Relaxed structures from a DFT study of XeF2 adsorbed on hydroxylated anatase TiO2(001), with 4.7 terminal OH per nm²

They can include metastable forms and reference structures, such as a clean host or a free molecule. Learned potentials proposed many of the starting structures, and made any amorphous part.

A slab (F2H12O78Ti36Xe), relaxed in r2SCAN+rVV10 with the first 63 atoms held:
129
Lattice="11.3252 0 0 0 11.3252 0 0 0 33" pbc="T T F"
H 8.209 0.358 5
H 1.219 0.565 5.51
H 5.074 3.08 5.616
O 7.602 0.597 5.709
H 11.316 2.146 5.725
O 0.296 0.587 5.818
O 3.492 0.589 5.821
H 3.692 1.567 5.768
H 7.426 2.144 5.76
O 11.254 3.138 5.788
O 4.137 3.077 5.883
O 7.269 3.125 5.881
O 0.017 5.879 6.621
O 3.733 5.895 6.627
O 7.56 5.909 6.598
O 11.28 9.149 6.622
O 3.805 9.166 6.598
O 7.571 9.197 6.658
Ti 11.31 4.165 7.205
Ti 3.755 10.856 7.22
Ti 7.536 10.867 7.233
Ti 3.772 4.221 7.28
Ti 7.527 4.213 7.252
Ti 11.322 10.812 7.269
Ti -0.001 7.499 7.414
Ti 3.772 7.538 7.405
Ti 7.549 7.511 7.417
O 9.453 11.131 7.65
O 5.666 11.151 7.643
O 1.909 3.917 7.657
O 9.411 4.004 7.693
O 5.644 4.198 7.778
O 5.663 7.532 7.775
O 9.434 7.519 7.785
O 1.884 7.566 7.78
O 1.871 10.9 7.752
O 3.765 3.738 9.233
O 7.541 3.722 9.218
O 11.323 3.737 9.187
O 7.551 11.246 9.197
O 11.315 11.25 9.237
O 3.781 11.277 9.204
O 3.774 7.502 9.328
O 7.546 7.479 9.333
O 11.324 7.494 9.337
Ti 1.874 3.714 9.639
Ti 9.431 3.734 9.633
Ti 5.655 11.305 9.639
Ti 9.438 11.298 9.65
Ti 5.659 3.75 9.663
Ti 1.887 7.501 9.727
Ti 5.658 7.518 9.728
Ti 9.437 7.51 9.728
Ti 1.89 11.271 9.658
O 1.877 1.839 10.058
O 5.665 1.846 10.059
O 9.434 1.844 10.06
O 1.883 5.615 10.093
O 5.657 5.631 10.125
O 9.435 5.617 10.103
O 1.894 9.389 10.119
O 5.66 9.404 10.093
O 9.427 9.398 10.096
O 5.64 11.294 11.629
O 9.421 11.284 11.625
O 1.849 3.721 11.66
O 5.685 3.724 11.685
O 9.43 3.72 11.681
O 1.895 7.511 11.676
O 5.648 7.518 11.698
O 9.44 7.51 11.689
O 1.917 11.293 11.661
Ti 5.646 9.415 12.035
Ti 9.443 9.408 12.027
Ti 5.658 1.849 12.098
Ti 1.883 1.867 12.092
Ti 9.425 1.851 12.079
Ti 1.872 5.609 12.094
Ti 5.663 5.595 12.119
Ti 9.438 5.595 12.123
Ti 1.908 9.412 12.05
O 0.008 9.4 12.427
O 7.543 9.38 12.421
O 7.548 1.8 12.507
O 11.316 1.773 12.507
O 3.764 1.869 12.529
O 3.772 5.58 12.511
O 11.314 5.611 12.531
O 3.781 9.392 12.474
O 7.544 5.629 12.566
O 9.424 1.631 14.033
O 1.883 5.957 13.991
O 1.894 9.41 14.005
O 5.662 9.476 14
O 9.438 9.453 13.978
O 5.684 1.648 14.051
O 1.848 1.825 14.09
O 5.634 5.767 14.097
O 9.45 5.833 14.075
Ti 0.014 9.416 14.34
Ti 7.559 9.382 14.324
Ti 3.794 9.419 14.407
Ti 0.004 1.445 14.481
Ti 7.558 1.397 14.492
Ti 3.761 1.52 14.514
Ti 3.765 6.032 14.469
Ti 7.551 6.034 14.542
Ti 0.007 6.086 14.519
O 3.761 7.709 15.036
O 3.682 11.15 15.027
O 7.532 7.764 15.111
O 11.301 7.791 15.13
O 0.018 11.099 15.091
O 7.546 11.063 15.114
O 3.433 4.956 15.931
O 0.237 5.054 15.942
O 3.901 2.425 16.032
O 7.663 2.417 16.035
O 11.055 2.539 15.955
H 7.608 4.014 16.048
H 0.081 4.069 16.008
O 7.577 5.004 15.96
H 3.825 3.415 16.116
H 2.504 4.982 16.22
H 10.15 2.518 16.3
H 7.196 2.137 16.843
F 4.501 9.415 16.785
Xe 5.354 11.076 17.568
F 6.311 1.367 18.285

A slab (F2H12O78Ti36Xe), relaxed in r2SCAN+rVV10 with the first 63 atoms held:
129
Lattice="11.3252 0 0 0 11.3252 0 0 0 33" pbc="T T F"
H 8.209 0.358 5
H 1.219 0.565 5.51
H 5.074 3.08 5.616
O 7.602 0.597 5.709
H 11.316 2.146 5.725
O 0.296 0.587 5.818
O 3.492 0.589 5.821
H 3.692 1.567 5.768
H 7.426 2.144 5.76
O 11.254 3.138 5.788
O 4.137 3.077 5.883
O 7.269 3.125 5.881
O 0.017 5.879 6.621
O 3.733 5.895 6.627
O 7.56 5.909 6.598
O 11.28 9.149 6.622
O 3.805 9.166 6.598
O 7.571 9.197 6.658
Ti 11.31 4.165 7.205
Ti 3.755 10.856 7.22
Ti 7.536 10.867 7.233
Ti 3.772 4.221 7.28
Ti 7.527 4.213 7.252
Ti 11.322 10.812 7.269
Ti -0.001 7.499 7.414
Ti 3.772 7.538 7.405
Ti 7.549 7.511 7.417
O 9.453 11.131 7.65
O 5.666 11.151 7.643
O 1.909 3.917 7.657
O 9.411 4.004 7.693
O 5.644 4.198 7.778
O 5.663 7.532 7.775
O 9.434 7.519 7.785
O 1.884 7.566 7.78
O 1.871 10.9 7.752
O 3.765 3.738 9.233
O 7.541 3.722 9.218
O 11.323 3.737 9.187
O 7.551 11.246 9.197
O 11.315 11.25 9.237
O 3.781 11.277 9.204
O 3.774 7.502 9.328
O 7.546 7.479 9.333
O 11.324 7.494 9.337
Ti 1.874 3.714 9.639
Ti 9.431 3.734 9.633
Ti 5.655 11.305 9.639
Ti 9.438 11.298 9.65
Ti 5.659 3.75 9.663
Ti 1.887 7.501 9.727
Ti 5.658 7.518 9.728
Ti 9.437 7.51 9.728
Ti 1.89 11.271 9.658
O 1.877 1.839 10.058
O 5.665 1.846 10.059
O 9.434 1.844 10.06
O 1.883 5.615 10.093
O 5.657 5.631 10.125
O 9.435 5.617 10.103
O 1.894 9.389 10.119
O 5.66 9.404 10.093
O 9.427 9.398 10.096
O 5.63 11.289 11.617
O 9.447 11.293 11.636
O 1.855 3.72 11.669
O 5.692 3.723 11.685
O 9.425 3.725 11.677
O 1.89 7.51 11.676
O 5.648 7.517 11.702
O 9.428 7.512 11.685
O 1.887 11.289 11.656
Ti 1.89 9.409 12.042
Ti 5.639 9.411 12.039
Ti 9.421 9.415 12.027
Ti 5.662 1.838 12.08
Ti 1.881 1.856 12.105
Ti 9.434 1.867 12.089
Ti 1.877 5.605 12.097
Ti 5.674 5.588 12.121
Ti 9.431 5.604 12.122
O 7.534 9.408 12.421
O 11.321 9.374 12.428
O 7.562 1.786 12.503
O 11.309 1.81 12.545
O 3.767 1.866 12.511
O 3.778 5.591 12.517
O 11.319 5.606 12.536
O 3.76 9.398 12.467
O 7.545 5.634 12.565
O 5.678 1.561 13.993
O 1.892 5.981 13.998
O 1.877 9.433 14.012
O 9.425 9.439 13.976
O 5.649 9.473 13.988
O 1.879 1.691 14.073
O 9.418 1.744 14.098
O 5.644 5.719 14.11
O 9.45 5.867 14.063
Ti 7.527 9.407 14.338
Ti 11.304 9.4 14.331
Ti 3.751 9.411 14.394
Ti 7.553 1.411 14.486
Ti 11.312 1.446 14.523
Ti 3.794 1.464 14.489
Ti 3.783 6.035 14.468
Ti 0.006 6.083 14.509
Ti 7.558 6.05 14.558
O 3.857 7.712 15.044
O 7.518 7.773 15.112
O 11.305 7.793 15.138
O 3.786 11.11 15.086
O 7.573 11.07 15.119
O 11.31 11.098 15.098
O 7.247 2.504 15.939
O 0.19 5.021 15.907
O 3.429 4.951 15.929
O 3.969 2.448 15.965
H 3.799 3.433 16.034
H 0.064 4.036 16.025
O 7.633 5.061 16.003
O 0.007 2.465 16.051
H 7.589 4.07 16.074
H 6.321 2.501 16.234
H 2.5 4.992 16.213
H 0.294 2.127 16.917
F 2.96 9.358 16.895
Xe 2.082 11.004 17.642
F 1.113 1.306 18.34

A slab (F2H12O78Ti36Xe), relaxed in r2SCAN+rVV10 with the first 63 atoms held:
129
Lattice="11.3252 0 0 0 11.3252 0 0 0 33" pbc="T T F"
H 8.209 0.358 5
H 1.219 0.565 5.51
H 5.074 3.08 5.616
O 7.602 0.597 5.709
H 11.316 2.146 5.725
O 0.296 0.587 5.818
O 3.492 0.589 5.821
H 3.692 1.567 5.768
H 7.426 2.144 5.76
O 11.254 3.138 5.788
O 4.137 3.077 5.883
O 7.269 3.125 5.881
O 0.017 5.879 6.621
O 3.733 5.895 6.627
O 7.56 5.909 6.598
O 11.28 9.149 6.622
O 3.805 9.166 6.598
O 7.571 9.197 6.658
Ti 11.31 4.165 7.205
Ti 3.755 10.856 7.22
Ti 7.536 10.867 7.233
Ti 3.772 4.221 7.28
Ti 7.527 4.213 7.252
Ti 11.322 10.812 7.269
Ti -0.001 7.499 7.414
Ti 3.772 7.538 7.405
Ti 7.549 7.511 7.417
O 9.453 11.131 7.65
O 5.666 11.151 7.643
O 1.909 3.917 7.657
O 9.411 4.004 7.693
O 5.644 4.198 7.778
O 5.663 7.532 7.775
O 9.434 7.519 7.785
O 1.884 7.566 7.78
O 1.871 10.9 7.752
O 3.765 3.738 9.233
O 7.541 3.722 9.218
O 11.323 3.737 9.187
O 7.551 11.246 9.197
O 11.315 11.25 9.237
O 3.781 11.277 9.204
O 3.774 7.502 9.328
O 7.546 7.479 9.333
O 11.324 7.494 9.337
Ti 1.874 3.714 9.639
Ti 9.431 3.734 9.633
Ti 5.655 11.305 9.639
Ti 9.438 11.298 9.65
Ti 5.659 3.75 9.663
Ti 1.887 7.501 9.727
Ti 5.658 7.518 9.728
Ti 9.437 7.51 9.728
Ti 1.89 11.271 9.658
O 1.877 1.839 10.058
O 5.665 1.846 10.059
O 9.434 1.844 10.06
O 1.883 5.615 10.093
O 5.657 5.631 10.125
O 9.435 5.617 10.103
O 1.894 9.389 10.119
O 5.66 9.404 10.093
O 9.427 9.398 10.096
O 5.649 11.287 11.61
O 9.44 11.296 11.636
O 1.879 3.72 11.669
O 5.659 3.722 11.691
O 9.431 3.724 11.677
O 1.878 7.51 11.678
O 5.665 7.518 11.7
O 9.427 7.509 11.685
O 1.879 11.293 11.657
Ti 1.875 9.411 12.047
Ti 5.66 9.41 12.038
Ti 9.428 9.414 12.027
Ti 5.651 1.829 12.084
Ti 1.886 1.857 12.105
Ti 9.432 1.864 12.095
Ti 1.884 5.605 12.093
Ti 5.665 5.587 12.118
Ti 9.431 5.601 12.121
O 3.767 9.414 12.437
O 7.544 9.417 12.437
O 11.316 9.391 12.443
O 3.762 1.833 12.533
O 7.553 1.814 12.505
O 11.317 1.814 12.546
O 3.779 5.631 12.523
O 11.323 5.593 12.53
O 7.538 5.612 12.567
O 5.668 1.474 13.985
O 1.898 5.956 14.004
O 1.871 9.432 13.999
O 9.43 9.416 13.966
O 5.661 9.463 13.987
O 1.881 1.729 14.092
O 9.416 1.714 14.089
O 5.632 5.763 14.116
O 9.449 5.875 14.06
Ti 3.767 9.434 14.35
Ti 7.554 9.408 14.364
Ti 11.298 9.408 14.364
Ti 3.787 1.427 14.521
Ti 7.545 1.403 14.475
Ti 0.006 1.45 14.518
Ti 7.549 6.046 14.545
Ti 0.014 6.069 14.495
Ti 3.776 6.089 14.485
O 0.017 7.767 15.119
O 3.793 7.769 15.102
O 7.51 7.756 15.119
O 7.576 11.068 15.127
O 11.309 11.112 15.089
O 3.735 11.065 15.153
O 4.052 2.489 15.917
O 7.23 2.524 15.903
O 3.465 4.986 15.937
O 0.168 5.05 15.937
O 11.279 2.494 16.048
H 3.867 3.47 15.99
O 7.642 5.076 16.012
H 0.052 4.065 16.053
H 7.584 4.086 16.077
H 6.302 2.509 16.201
H 2.543 4.997 16.241
H 10.791 2.18 16.816
F 9.511 9.234 16.769
Xe 9.499 7.467 17.775
F 9.502 5.774 18.804

A slab (F2H12O78Ti36Xe), relaxed in r2SCAN+rVV10 with the first 63 atoms held:
129
Lattice="11.3252 0 0 0 11.3252 0 0 0 33" pbc="T T F"
H 8.209 0.358 5
H 1.219 0.565 5.51
H 5.074 3.08 5.616
O 7.602 0.597 5.709
H 11.316 2.146 5.725
O 0.296 0.587 5.818
O 3.492 0.589 5.821
H 3.692 1.567 5.768
H 7.426 2.144 5.76
O 11.254 3.138 5.788
O 4.137 3.077 5.883
O 7.269 3.125 5.881
O 0.017 5.879 6.621
O 3.733 5.895 6.627
O 7.56 5.909 6.598
O 11.28 9.149 6.622
O 3.805 9.166 6.598
O 7.571 9.197 6.658
Ti 11.31 4.165 7.205
Ti 3.755 10.856 7.22
Ti 7.536 10.867 7.233
Ti 3.772 4.221 7.28
Ti 7.527 4.213 7.252
Ti 11.322 10.812 7.269
Ti -0.001 7.499 7.414
Ti 3.772 7.538 7.405
Ti 7.549 7.511 7.417
O 9.453 11.131 7.65
O 5.666 11.151 7.643
O 1.909 3.917 7.657
O 9.411 4.004 7.693
O 5.644 4.198 7.778
O 5.663 7.532 7.775
O 9.434 7.519 7.785
O 1.884 7.566 7.78
O 1.871 10.9 7.752
O 3.765 3.738 9.233
O 7.541 3.722 9.218
O 11.323 3.737 9.187
O 7.551 11.246 9.197
O 11.315 11.25 9.237
O 3.781 11.277 9.204
O 3.774 7.502 9.328
O 7.546 7.479 9.333
O 11.324 7.494 9.337
Ti 1.874 3.714 9.639
Ti 9.431 3.734 9.633
Ti 5.655 11.305 9.639
Ti 9.438 11.298 9.65
Ti 5.659 3.75 9.663
Ti 1.887 7.501 9.727
Ti 5.658 7.518 9.728
Ti 9.437 7.51 9.728
Ti 1.89 11.271 9.658
O 1.877 1.839 10.058
O 5.665 1.846 10.059
O 9.434 1.844 10.06
O 1.883 5.615 10.093
O 5.657 5.631 10.125
O 9.435 5.617 10.103
O 1.894 9.389 10.119
O 5.66 9.404 10.093
O 9.427 9.398 10.096
O 5.643 11.284 11.607
O 9.448 11.296 11.639
O 1.909 3.72 11.658
O 5.666 3.723 11.694
O 9.405 3.725 11.671
O 1.859 7.508 11.688
O 5.665 7.523 11.697
O 9.434 7.511 11.688
O 1.861 11.294 11.66
Ti 5.64 9.41 12.033
Ti 9.434 9.415 12.033
Ti 5.656 1.827 12.079
Ti 1.894 1.859 12.099
Ti 9.435 1.867 12.091
Ti 1.893 5.597 12.089
Ti 5.672 5.59 12.115
Ti 9.429 5.599 12.117
Ti 1.84 9.411 12.058
O 3.746 9.418 12.437
O 7.536 9.426 12.428
O 3.771 1.822 12.522
O 7.554 1.801 12.499
O 11.321 1.854 12.528
O 0 5.561 12.508
O 3.794 5.656 12.513
O 11.299 9.4 12.481
O 7.539 5.636 12.567
O 5.674 1.458 13.979
O 1.913 5.825 14.01
O 1.851 9.434 14.013
O 9.42 9.398 13.984
O 5.642 9.451 13.988
O 9.416 1.746 14.083
O 1.898 1.787 14.082
O 5.643 5.762 14.123
O 9.45 5.834 14.057
Ti 3.732 9.431 14.342
Ti 7.519 9.412 14.34
Ti 11.262 9.4 14.43
Ti 3.793 1.431 14.512
Ti 7.552 1.402 14.467
Ti 0.019 1.508 14.5
Ti 0.028 5.986 14.474
Ti 3.788 6.071 14.483
Ti 7.561 6.056 14.554
O 0.085 7.681 15.015
O 0.033 11.173 15.002
O 3.763 7.755 15.081
O 7.544 7.772 15.131
O 3.724 11.069 15.141
O 7.595 11.06 15.124
O 4.088 2.491 15.908
O 7.212 2.533 15.881
H 3.906 3.473 15.988
O 0.139 5.04 15.979
O 3.517 4.988 15.966
O 7.648 5.09 16.023
H 6.272 2.533 16.142
O 11.288 2.487 16.078
H 0.032 4.059 16.119
H 7.588 4.099 16.078
H 2.595 4.985 16.267
F 10.4 9.418 16.562
H 10.909 2.089 16.868
Xe 9.955 7.725 17.688
F 9.531 6.201 18.85

A slab (F2H12O78Ti36Xe), relaxed in r2SCAN+rVV10 with the first 63 atoms held:
129
Lattice="11.3252 0 0 0 11.3252 0 0 0 33" pbc="T T F"
H 8.209 0.358 5
H 1.219 0.565 5.51
H 5.074 3.08 5.616
O 7.602 0.597 5.709
H 11.316 2.146 5.725
O 0.296 0.587 5.818
O 3.492 0.589 5.821
H 3.692 1.567 5.768
H 7.426 2.144 5.76
O 11.254 3.138 5.788
O 4.137 3.077 5.883
O 7.269 3.125 5.881
O 0.017 5.879 6.621
O 3.733 5.895 6.627
O 7.56 5.909 6.598
O 11.28 9.149 6.622
O 3.805 9.166 6.598
O 7.571 9.197 6.658
Ti 11.31 4.165 7.205
Ti 3.755 10.856 7.22
Ti 7.536 10.867 7.233
Ti 3.772 4.221 7.28
Ti 7.527 4.213 7.252
Ti 11.322 10.812 7.269
Ti -0.001 7.499 7.414
Ti 3.772 7.538 7.405
Ti 7.549 7.511 7.417
O 9.453 11.131 7.65
O 5.666 11.151 7.643
O 1.909 3.917 7.657
O 9.411 4.004 7.693
O 5.644 4.198 7.778
O 5.663 7.532 7.775
O 9.434 7.519 7.785
O 1.884 7.566 7.78
O 1.871 10.9 7.752
O 3.765 3.738 9.233
O 7.541 3.722 9.218
O 11.323 3.737 9.187
O 7.551 11.246 9.197
O 11.315 11.25 9.237
O 3.781 11.277 9.204
O 3.774 7.502 9.328
O 7.546 7.479 9.333
O 11.324 7.494 9.337
Ti 1.874 3.714 9.639
Ti 9.431 3.734 9.633
Ti 5.655 11.305 9.639
Ti 9.438 11.298 9.65
Ti 5.659 3.75 9.663
Ti 1.887 7.501 9.727
Ti 5.658 7.518 9.728
Ti 9.437 7.51 9.728
Ti 1.89 11.271 9.658
O 1.877 1.839 10.058
O 5.665 1.846 10.059
O 9.434 1.844 10.06
O 1.883 5.615 10.093
O 5.657 5.631 10.125
O 9.435 5.617 10.103
O 1.894 9.389 10.119
O 5.66 9.404 10.093
O 9.427 9.398 10.096
O 9.493 3.723 11.645
O 5.639 11.286 11.591
O 9.432 11.305 11.623
O 1.906 3.715 11.678
O 5.609 3.72 11.672
O 1.866 7.516 11.677
O 5.635 7.512 11.696
O 9.379 7.506 11.712
O 1.934 11.302 11.663
Ti 5.755 1.827 12.011
Ti 9.435 1.859 12.043
Ti 9.326 9.42 12.045
Ti 1.913 1.862 12.102
Ti 1.848 5.621 12.104
Ti 5.644 5.596 12.127
Ti 9.38 5.586 12.113
Ti 1.853 9.411 12.056
Ti 5.651 9.398 12.051
O 7.58 1.905 12.427
O 7.493 9.45 12.42
O 11.271 9.394 12.427
O 0.075 1.779 12.521
O 3.744 5.646 12.533
O 7.511 5.562 12.511
O 11.283 5.633 12.532
O 3.741 9.426 12.461
O 3.879 1.827 12.659
O 5.805 1.166 13.998
O 9.501 1.824 14.003
O 1.843 5.973 14.003
O 5.619 9.344 14.016
O 1.827 9.409 14.005
O 9.35 9.614 13.985
O 9.399 5.539 14.111
O 5.592 5.753 14.139
O 1.914 1.754 14.157
Ti 11.245 9.411 14.312
Ti 3.732 9.405 14.373
O 6.812 0.282 14.524
Ti 3.746 1.391 14.54
Ti 0.05 1.455 14.519
Ti 11.283 6.025 14.508
Ti 3.727 6.074 14.491
Ti 7.485 9.318 14.476
Ti 7.754 1.895 14.629
Ti 7.539 5.758 14.593
O 7.048 3.644 14.712
O 7.593 7.576 14.668
O 11.145 7.751 15.034
O 3.706 7.743 15.121
O 11.304 11.113 15.069
H 6.183 3.617 15.16
O 3.724 11.031 15.198
O 4.284 2.627 15.691
H 3.884 3.535 15.889
O 0.247 5.017 15.943
O 3.371 4.964 15.932
O 11.14 2.468 16.042
H 0.068 4.043 16.066
F 7.726 9.943 16.145
H 2.441 4.973 16.221
O 8.236 1.592 16.355
F 7.606 5.544 16.353
H 10.307 2.284 16.511
H 8.093 0.726 16.764
Xe 5.591 7.893 18.124
